Relaxed crystal structures

Zr5O3 (I4/mmm), relaxed in r2SCAN:
{"group": "I4/mmm", "cell": {"a": 3.226, "c": 22.854}, "sites": [["Zr", "2a", 0, 0, 0], ["Zr", "4e", 0, 0, 0.2018], ["Zr", "4e", 0, 0, 0.396], ["O", "2b", 0, 0, 0.5], ["O", "4e", 0, 0, 0.0985]]}

Zr5O3 (P-3c1), relaxed in r2SCAN:
{"group": "P-3c1", "cell": {"a": 5.61, "c": 26.306}, "sites": [["Zr", "6f", 0.3308, 0, 0.25], ["Zr", "12g", 0.6662, 0.0023, 0.1496], ["Zr", "12g", 0.3335, 0.0007, 0.0489], ["O", "2b", 0, 0, 0], ["O", "4c", 0, 0, 0.1975], ["O", "4d", "1/3", "2/3", 0.1001], ["O", "4d", "1/3", "2/3", 0.2975], ["O", "4d", "1/3", "2/3", 0.4022]]}

Zr5O3 (Imm2), relaxed in r2SCAN:
{"group": "Imm2", "cell": {"a": 3.214, "b": 14.571, "c": 5.218}, "sites": [["Zr", "2a", 0, 0, 0], ["Zr", "4d", 0.5, 0.1002, 0.4941], ["Zr", "4d", 0.5, 0.2098, 0.0145], ["O", "2a", 0, 0, 0.4182], ["O", "4d", 0, 0.1441, 0.76]]}

Zr5O3 (C2), relaxed in r2SCAN:
{"group": "C2", "cell": {"a": 9.008, "b": 5.208, "c": 16.076, "beta": 90.02}, "sites": [["Zr", "2a", 0, 0, 0], ["Zr", "4c", 0.001, 0.941, 0.8012], ["Zr", "4c", 0.013, 0.9848, 0.3998], ["Zr", "4c", 0.1655, 0.4721, 0.7004], ["Zr", "4c", 0.1672, 0.469, 0.3001], ["Zr", "4c", 0.1675, 0.4699, 0.0995], ["Zr", "4c", 0.1677, 0.4738, 0.5003], ["Zr", "4c", 0.1687, 0.4699, 0.9013], ["O", "2a", 0, 0.4176, 0], ["O", "4c", 0.003, 0.4005, 0.5999], ["O", "4c", 0.2125, 0.7534, 0.3996], ["O", "4c", 0.216, 0.7606, 0.7999], ["O", "4c", 0.2172, 0.7613, 0.2003]]}

Zr3O2 (P6/mmm), no spin, relaxed in r2SCAN:
{"group": "P6/mmm", "cell": {"a": 8.887, "c": 3.244}, "sites": [["Zr", "1a", 0, 0, 0], ["Zr", "2c", "1/3", "2/3", 0], ["Zr", "6k", 0.3377, 0, 0.5], ["O", "6l", 0.1743, 0.3486, 0]]}

Zr3O2 (Amm2), no spin, relaxed in r2SCAN:
{"group": "Amm2", "cell": {"a": 3.203, "b": 9.037, "c": 5.23}, "sites": [["Zr", "2a", 0, 0, 0], ["Zr", "4e", 0.5, 0.3338, 0.0194], ["O", "4d", 0, 0.2149, 0.8098]]}

Zr5O3 (P-62m), relaxed in r2SCAN:
{"group": "P-62m", "cell": {"a": 5.219, "c": 16.052}, "sites": [["Zr", "1a", 0, 0, 0], ["Zr", "2e", 0, 0, 0.2002], ["Zr", "2e", 0, 0, 0.3987], ["Zr", "4h", "1/3", "2/3", 0.1016], ["Zr", "4h", "1/3", "2/3", 0.2982], ["Zr", "2d", "1/3", "2/3", 0.5], ["O", "3f", 0.4087, 0, 0], ["O", "6i", 0.4082, 0, 0.4012]]}

Zr5O3 (Cmc21), relaxed in r2SCAN:
{"group": "Cmc2_1", "cell": {"a": 3.209, "b": 145.289, "c": 5.199}, "sites": [["Zr", "4a", 0.5, 0.0053, -0.0002], ["Zr", "4a", 0, 0.0158, 0.4987], ["Zr", "4a", 0.5, 0.0264, 0], ["Zr", "4a", 0.5, 0.0367, 0.5], ["Zr", "4a", 0, 0.0481, -0.0059], ["Zr", "4a", 0.5, 0.0573, 0.4905], ["Zr", "4a", 0.5, 0.0688, 0.0095], ["Zr", "4a", 0, 0.0764, 0.5157], ["Zr", "4a", 0, 0.0888, -0.0034], ["Zr", "4a", 0.5, 0.0958, 0.4889], ["Zr", "4a", 0.5, 0.1086, 0.0112], ["Zr", "4a", 0, 0.1154, 0.5135], ["Zr", "4a", 0, 0.1283, -0.0063], ["Zr", "4a", 0.5, 0.1351, 0.494], ["Zr", "4a", 0.5, 0.148, 0.011], ["Zr", "4a", 0, 0.1549, 0.5109], ["Zr", "4a", 0, 0.1677, -0.0049], ["Zr", "4a", 0.5, 0.1746, 0.4951], ["Zr", "4a", 0.5, 0.1874, 0.0114], ["Zr", "4a", 0, 0.1943, 0.5117], ["Zr", "4a", 0, 0.2071, -0.0056], ["Zr", "4a", 0.5, 0.214, 0.4945], ["Zr", "4a", 0.5, 0.2268, 0.0117], ["Zr", "4a", 0, 0.2337, 0.5114], ["Zr", "4a", 0, 0.2465, -0.0053], ["O", "4a", 0, 0.0029, 0.297], ["O", "4a", 0, 0.0158, 0.9078], ["O", "4a", 0, 0.0286, 0.2979], ["O", "4a", 0, 0.0347, 0.8002], ["O", "4a", 0, 0.0471, 0.4066], ["O", "4a", 0, 0.0614, 0.7657], ["O", "4a", 0.5, 0.0821, 0.2458], ["O", "4a", 0, 0.102, 0.7551], ["O", "4a", 0.5, 0.1218, 0.2523], ["O", "4a", 0, 0.1416, 0.7524], ["O", "4a", 0.5, 0.1613, 0.2531], ["O", "4a", 0, 0.181, 0.7533], ["O", "4a", 0.5, 0.2007, 0.2529], ["O", "4a", 0, 0.2204, 0.753], ["O", "4a", 0.5, 0.2401, 0.2532]]}

Zr5O3 (C2/c), relaxed in r2SCAN:
{"group": "C2/c", "cell": {"a": 14.889, "b": 5.165, "c": 6.563, "beta": 103.44}, "sites": [["Zr", "4e", 0, 0.0203, 0.25], ["Zr", "8f", 0.0995, 0.4984, 0.0529], ["Zr", "8f", 0.2085, -0.0037, 0.107], ["O", "4e", 0, 0.4524, 0.25], ["O", "8f", 0.1533, 0.7499, 0.3294]]}

ZrO (P63/mcm), no spin, relaxed in r2SCAN:
{"group": "P6_3/mcm", "cell": {"a": 5.171, "c": 6.616}, "sites": [["Zr", "2a", 0, 0, 0.25], ["Zr", "4d", "1/3", "2/3", 0], ["O", "6g", 0.4195, 0, 0.25]]}

Zr5O3 (P21), relaxed in r2SCAN:
{"group": "P2_1", "cell": {"a": 6.476, "b": 5.225, "c": 28.729, "beta": 93.19}, "sites": [["Zr", "2a", 0.2561, -0.0063, 0.0249], ["Zr", "2a", 0.7562, -0.0064, 0.0251], ["Zr", "2a", 0.0215, 0.4876, 0.0837], ["Zr", "2a", 0.5196, 0.4875, 0.0837], ["Zr", "2a", 0.2817, -0.0189, 0.1284], ["Zr", "2a", 0.7816, -0.0172, 0.1291], ["Zr", "2a", 0.296, 0.504, 0.188], ["Zr", "2a", 0.7958, 0.5055, 0.1882], ["Zr", "2a", 0.0525, 0.0061, 0.2242], ["Zr", "2a", 0.5573, 0.0046, 0.2242], ["Zr", "2a", 0.0727, 0.5092, 0.287], ["Zr", "2a", 0.5723, 0.5041, 0.2869], ["Zr", "2a", 0.3342, 0.0018, 0.3211], ["Zr", "2a", 0.8337, 0.0055, 0.3214], ["Zr", "2a", 0.3478, 0.5069, 0.3854], ["Zr", "2a", 0.8476, 0.5, 0.3853], ["Zr", "2a", 0.1041, 0.001, 0.4188], ["Zr", "2a", 0.604, 0.0063, 0.4189], ["Zr", "2a", 0.1194, 0.5055, 0.4834], ["Zr", "2a", 0.6195, 0.5015, 0.4834], ["O", "2a", 0.0038, 0.2941, 0.0163], ["O", "2a", 0.5042, 0.2941, 0.0163], ["O", "2a", 0.0196, 0.8989, 0.0777], ["O", "2a", 0.5188, 0.8987, 0.0777], ["O", "2a", 0.0376, 0.2525, 0.151], ["O", "2a", 0.5369, 0.2518, 0.1507], ["O", "2a", 0.314, 0.2557, 0.2554], ["O", "2a", 0.8142, 0.7508, 0.2547], ["O", "2a", 0.0903, 0.2549, 0.3529], ["O", "2a", 0.5907, 0.7529, 0.3532], ["O", "2a", 0.3627, 0.2534, 0.4509], ["O", "2a", 0.8626, 0.7533, 0.4509]]}

Zr5O3 (C2/m), relaxed in r2SCAN:
{"group": "C2/m", "cell": {"a": 5.609, "b": 9.703, "c": 13.117, "beta": 90.76}, "sites": [["Zr", "2a", 0, 0, 0], ["Zr", "4g", 0, 0.3382, 0], ["Zr", "4i", 0.329, 0, 0.2008], ["Zr", "4i", 0.3363, 0, 0.599], ["Zr", "8j", 0.1619, 0.1674, 0.4015], ["Zr", "8j", 0.1721, 0.1627, 0.7999], ["O", "2c", 0, 0, 0.5], ["O", "8j", 0.0071, 0.3329, 0.6983], ["O", "8j", 0.1634, 0.1662, 0.1004]]}

Zr5O3 (C2), relaxed in r2SCAN:
{"group": "C2", "cell": {"a": 15.703, "b": 5.201, "c": 9.55, "beta": 105.21}, "sites": [["Zr", "2a", 0, 0.01, 0], ["Zr", "4c", 0.0976, 0.4991, 0.6095], ["Zr", "4c", 0.198, 0.9648, 0.2054], ["Zr", "4c", 0.1673, -0.0093, 0.8345], ["Zr", "4c", 0.3658, -0.0028, 0.0325], ["Zr", "4c", 0.5668, -0.0079, 0.2344], ["Zr", "4c", 0.7659, -0.0141, 0.4322], ["Zr", "4c", 0.9654, -0.0096, 0.6329], ["O", "2a", 0, 0.4239, 0], ["O", "4c", 0.1002, 0.915, 0.5995], ["O", "4c", 0.2439, 0.7866, 0.0285], ["O", "4c", 0.4428, 0.7654, 0.2246], ["O", "4c", 0.8433, 0.7622, 0.6255]]}

Zr5O3 (Pmc21), relaxed in r2SCAN:
{"group": "Pmc2_1", "cell": {"a": 3.205, "b": 14.733, "c": 5.245}, "sites": [["Zr", "2b", 0.5, 0.0491, 0], ["Zr", "2a", 0, 0.1625, 0.4963], ["Zr", "2b", 0.5, 0.2528, 0.9915], ["Zr", "2b", 0.5, 0.3632, 0.5096], ["Zr", "2a", 0, 0.4411, 0.0168], ["O", "2a", 0, 0.0318, 0.3005], ["O", "2a", 0, 0.1516, 0.9055], ["O", "2a", 0, 0.2941, 0.2624]]}

Zr5O3 (Cm), relaxed in r2SCAN:
{"group": "Im", "cell": {"a": 6.46, "b": 72.329, "c": 5.23, "beta": 90.01}, "sites": [["Zr", "2a", 0, 0, 0.5], ["Zr", "2a", 0.5001, 0, 0.5], ["Zr", "4b", 0.2501, 0.0212, 0.0001], ["Zr", "4b", 0.7501, 0.0212, 0], ["Zr", "4b", 0.2501, 0.0418, 0.5008], ["Zr", "4b", 0.75, 0.0418, 0.5003], ["Zr", "4b", 0.0004, 0.0646, 0.995], ["Zr", "4b", 0.4995, 0.0646, 0.995], ["Zr", "4b", 0.2498, 0.0829, 0.4897], ["Zr", "4b", 0.7499, 0.0829, 0.4902], ["Zr", "4b", 0.2493, 0.1065, 0.0122], ["Zr", "4b", 0.7509, 0.1055, 0.0083], ["Zr", "4b", 0.0035, 0.1205, 0.515], ["Zr", "4b", 0.4971, 0.1206, 0.5142], ["Zr", "4b", 0.0011, 0.1461, -0.0007], ["Zr", "4b", 0.4944, 0.1461, -0.0014], ["Zr", "4b", 0.2544, 0.1596, 0.496], ["Zr", "4b", 0.7498, 0.1601, 0.5036], ["Zr", "4b", 0.2451, 0.1851, -0.004], ["Zr", "4b", 0.7449, 0.185, 0.0043], ["Zr", "4b", -0.0063, 0.1984, 0.5036], ["Zr", "4b", 0.4924, 0.1986, 0.4992], ["Zr", "4b", -0.0067, 0.224, -0.0015], ["Zr", "4b", 0.4937, 0.224, 0.0039], ["Zr", "4b", 0.2459, 0.2372, 0.5037], ["Zr", "4b", 0.7459, 0.2372, 0.4988], ["O", "2a", 0.0002, 0, 0.9074], ["O", "2a", 0.4999, 0, 0.9074], ["O", "4b", 0, 0.0255, 0.2972], ["O", "4b", 0.5001, 0.0255, 0.2973], ["O", "4b", -0.0002, 0.0378, 0.8001], ["O", "4b", 0.5003, 0.0378, 0.8002], ["O", "4b", 0.0001, 0.0625, 0.4057], ["O", "4b", 0.4999, 0.0625, 0.4059], ["O", "4b", 0.002, 0.0914, 0.7615], ["O", "4b", 0.4981, 0.0915, 0.7623], ["O", "4b", 0.2491, 0.1328, 0.2522], ["O", "4b", -0.0033, 0.1722, 0.2492], ["O", "4b", 0.4964, 0.1724, 0.7512], ["O", "4b", 0.2439, 0.2111, 0.2506], ["O", "4b", 0.744, 0.2111, 0.7519], ["O", "4b", -0.0046, 0.25, 0.2515]]}

Zr2O (Amm2), no spin, relaxed in r2SCAN:
{"group": "Amm2", "cell": {"a": 6.446, "b": 8.965, "c": 5.156}, "sites": [["Zr", "2a", 0, 0, 0.03], ["Zr", "2b", 0.5, 0, 0.9758], ["Zr", "8f", 0.2476, 0.3316, 0.0057], ["O", "2a", 0, 0, 0.4634], ["O", "4e", 0.5, 0.2185, 0.7953]]}

Zr5O3 (P21), relaxed in r2SCAN:
{"group": "P2_1", "cell": {"a": 6.401, "b": 5.256, "c": 14.718, "beta": 89.7}, "sites": [["Zr", "2a", 0.2485, -0.0033, 0.0497], ["Zr", "2a", 0.7499, -0.0034, 0.0496], ["Zr", "2a", 0.0001, 0.4936, 0.1644], ["Zr", "2a", 0.4976, 0.4969, 0.1593], ["Zr", "2a", 0.2473, 0.9832, 0.2535], ["Zr", "2a", 0.7439, 0.9919, 0.254], ["Zr", "2a", 0.2518, 0.5, 0.3663], ["Zr", "2a", 0.7554, 0.5153, 0.3671], ["Zr", "2a", -0.0088, 0.0211, 0.4401], ["Zr", "2a", 0.4942, 0.0024, 0.4443], ["O", "2a", -0.0005, 0.2985, 0.0326], ["O", "2a", 0.5, 0.2965, 0.0311], ["O", "2a", -0.0029, 0.9039, 0.1519], ["O", "2a", 0.4982, 0.9029, 0.1526], ["O", "2a", -0.0029, 0.2573, 0.2968], ["O", "2a", 0.2484, 0.2573, 0.5016]]}

Zr5O3 (Cmc21), relaxed in r2SCAN:
{"group": "Cmc2_1", "cell": {"a": 3.206, "b": 58.115, "c": 5.209}, "sites": [["Zr", "4a", 0, 0.0125, -0.0049], ["Zr", "4a", 0, 0.0642, 0.0038], ["Zr", "4a", 0, 0.093, 0.4847], ["Zr", "4a", 0, 0.1602, 0.0051], ["Zr", "4a", 0, 0.1923, 0.4835], ["Zr", "4a", 0, 0.2584, 0.0011], ["Zr", "4a", 0, 0.2907, 0.4806], ["Zr", "4a", 0, 0.3572, -0.0031], ["Zr", "4a", 0, 0.3882, 0.4784], ["Zr", "4a", 0, 0.4588, 0], ["O", "4a", 0, 0.126, 0.2485], ["O", "4a", 0, 0.2252, 0.2426], ["O", "4a", 0, 0.3243, 0.2386], ["O", "4a", 0, 0.4257, 0.229], ["O", "4a", 0, 0.4614, 0.5885], ["O", "4a", 0, 0.492, 0.1944]]}

Zr2O (Pnnm), no spin, relaxed in r2SCAN:
{"group": "Pnnm", "cell": {"a": 5.165, "b": 5.74, "c": 3.214}, "sites": [["O", "2a", 0, 0, 0], ["Zr", "4g", 0.2411, 0.3377, 0]]}
